Relaxed structures: Pt2AgSe3

One point defect at a time was put into Pt2AgSe3: Se-on-Pt antisite (6-fold site); Ag-on-Pt antisite (6-fold site). The perfect cell has 36 atoms. Its lattice was held, and the atoms relaxed.

Pt2AgSe3 (P-3m1), relaxed in mBEEF (VASP):
{"group": "P-3m1", "cell": {"a": 7.394, "c": 5.382}, "sites": [["Ag", "2d", "1/3", "2/3", 0.6625], ["Pt", "1a", 0, 0, 0], ["Pt", "3e", 0, 0.5, 0], ["Se", "6i", 0.1725, 0.345, 0.2257]]}

A neutral Se-on-Pt antisite (6-fold site) in Pt2AgSe3 (P-3m1), 36-atom cell, relaxed in r2SCAN (VASP):
{"group": "R-3", "cell": {"a": 12.858, "c": 15.74}, "sites": [["Ag", "18f", 0, 0.3336, 0.2162], ["Pt", "6c", 0, 0, 0.3341], ["Pt", "9e", 0, 0.5, 0], ["Pt", "18f", 0.0001, 0.4999, 0.3328], ["Se", "3a", 0, 0, 0], ["Se", "18f", 0.0001, 0.8271, 0.5863], ["Se", "18f", 0.0003, 0.8184, 0.9145], ["Se", "18f", 0.0004, 0.1729, 0.7458]]}

A neutral Se-on-Pt antisite (6-fold site) in Pt2AgSe3 (P-3m1), 36-atom cell, relaxed in PBEsol (VASP):
{"group": "R-3", "cell": {"a": 12.772, "c": 15.222}, "sites": [["Ag", "18f", 0.0003, 0.3349, 0.2164], ["Pt", "6c", 0, 0, 0.3338], ["Pt", "9e", 0, 0.5, 0], ["Pt", "18f", 0.0008, 0.5004, 0.6668], ["Se", "3a", 0, 0, 0], ["Se", "18f", 0.0001, 0.8181, 0.9109], ["Se", "18f", 0.0005, 0.8271, 0.5837], ["Se", "18f", 0.0005, 0.1734, 0.7488]]}

A neutral Se-on-Pt antisite (6-fold site) in Pt2AgSe3 (P-3m1), 36-atom cell, relaxed in mBEEF (VASP):
{"group": "R-3", "cell": {"a": 12.807, "c": 16.147}, "sites": [["Ag", "18f", 0, 0.3317, 0.2167], ["Pt", "6c", 0, 0, 0.3339], ["Pt", "9e", 0, 0.5, 0], ["Pt", "18f", 0.0006, 0.4997, 0.3327], ["Se", "3a", 0, 0, 0], ["Se", "18f", 0, 0.817, 0.9188], ["Se", "18f", 0.0001, 0.1724, 0.7413], ["Se", "18f", 0.0001, 0.8275, 0.5911]]}

A neutral Ag-on-Pt antisite (6-fold site) in Pt2AgSe3 (P-3m1), 36-atom cell, relaxed in r2SCAN (VASP):
{"group": "R-3", "cell": {"a": 12.858, "c": 15.74}, "sites": [["Ag", "3a", 0, 0, 0], ["Ag", "18f", 0.001, 0.6691, 0.7852], ["Pt", "6c", 0, 0, 0.3329], ["Pt", "9e", 0, 0.5, 0], ["Pt", "18f", 0.0031, 0.4997, 0.3322], ["Se", "18f", 0.0004, 0.1845, 0.0843], ["Se", "18f", 0.0008, 0.1722, 0.4132], ["Se", "18f", 0.0012, 0.8278, 0.253]]}

A neutral Ag-on-Pt antisite (6-fold site) in Pt2AgSe3 (P-3m1), 36-atom cell, relaxed in PBEsol (VASP):
{"group": "R-3", "cell": {"a": 12.772, "c": 15.222}, "sites": [["Ag", "3a", 0, 0, 0], ["Ag", "18f", 0.0006, 0.6659, 0.4511], ["Pt", "6c", 0, 0, 0.3329], ["Pt", "9e", 0, 0.5, 0], ["Pt", "18f", 0.0025, 0.4996, 0.3324], ["Se", "18f", 0.0003, 0.1838, 0.0874], ["Se", "18f", 0.0006, 0.1724, 0.4161], ["Se", "18f", 0.001, 0.8276, 0.2502]]}

A neutral Ag-on-Pt antisite (6-fold site) in Pt2AgSe3 (P-3m1), 36-atom cell, relaxed in mBEEF (VASP):
{"group": "R-3", "cell": {"a": 12.807, "c": 16.147}, "sites": [["Ag", "3a", 0, 0, 0], ["Ag", "18f", 0.0006, 0.6697, 0.7851], ["Pt", "6c", 0, 0, 0.3323], ["Pt", "9e", 0, 0.5, 0], ["Pt", "18f", 0.0037, 0.4999, 0.3325], ["Se", "18f", 0.0008, 0.1719, 0.4082], ["Se", "18f", 0.0008, 0.1867, 0.08], ["Se", "18f", 0.0016, 0.828, 0.2573]]}
